Relaxed crystal structures

RbKBaSiTe4 (I222), relaxed in r2SCAN+rVV10:
{"group": "I222", "cell": {"a": 8.364, "b": 8.573, "c": 8.261}, "sites": [["Si", "2a", 0, 0, 0], ["K", "2b", 0.5, 0, 0], ["Rb", "2d", 0, 0.5, 0], ["Ba", "2c", 0, 0, 0.5], ["Te", "8k", 0.1788, 0.1712, 0.1772]]}

CsRbSiTe3 (C2/m), relaxed in r2SCAN+rVV10:
{"group": "C2/m", "cell": {"a": 14.75, "b": 7.671, "c": 10.776, "beta": 124.47}, "sites": [["Cs", "4i", 0.2, 0, 0.8265], ["Rb", "4i", 0.4115, 0, 0.6329], ["Si", "4i", 0.1196, 0, 0.187], ["Te", "4i", 0.305, 0, 0.2392], ["Te", "4i", 0.1111, 0, 0.4082], ["Te", "4g", 0, 0.2462, 0]]}

CsRbBeSiTe4 (C2), relaxed in r2SCAN+rVV10:
{"group": "C2", "cell": {"a": 7.813, "b": 12.87, "c": 6.386, "beta": 114.68}, "sites": [["Be", "2a", 0, 0.997, 0], ["Si", "2b", 0, 0.0023, 0.5], ["Cs", "2a", 0, 0.3659, 0], ["Rb", "2b", 0, 0.6309, 0.5], ["Te", "4c", 0.1837, 0.1099, 0.8497], ["Te", "4c", 0.8199, 0.8878, 0.6545]]}

KBaAlTe3 (Pnma), relaxed in r2SCAN+rVV10:
{"group": "Pnma", "cell": {"a": 10.198, "b": 4.475, "c": 19.114}, "sites": [["Ba", "4c", 0.4399, 0.25, 0.7098], ["K", "4c", 0.2448, 0.25, 0.4556], ["Al", "4c", 0.3445, 0.25, 0.1359], ["Te", "4c", 0.2998, 0.25, 0.2716], ["Te", "4c", 0.122, 0.25, 0.0724], ["Te", "4c", 1.014, 0.25, 0.6047]]}
